Relaxed crystal structures

RhNbO4 (C2/m), relaxed in r2SCAN:
{"group": "C2/m", "cell": {"a": 12.479, "b": 3.949, "c": 6.67, "beta": 108.1}, "sites": [["Rh", "4i", 0.2044, 0, 0.3182], ["Nb", "4i", 0.1044, 0, 0.7272], ["O", "4i", 0.0523, 0, 0.3614], ["O", "4i", 0.1454, 0, 0.0076], ["O", "4i", 0.2604, 0, 0.6412], ["O", "4i", 0.3662, 0, 0.3058]]}

CrNbO4 (C2/m), relaxed in r2SCAN:
{"group": "C2/m", "cell": {"a": 12.316, "b": 3.87, "c": 6.585, "beta": 107.84}, "sites": [["Cr", "4i", 0.2045, 0, 0.3212], ["Nb", "4i", 0.1044, 0, 0.7313], ["O", "4i", 0.055, 0, 0.3622], ["O", "4i", 0.1425, 0, 0.0163], ["O", "4i", 0.2609, 0, 0.6451], ["O", "4i", 0.3634, 0, 0.3013]]}
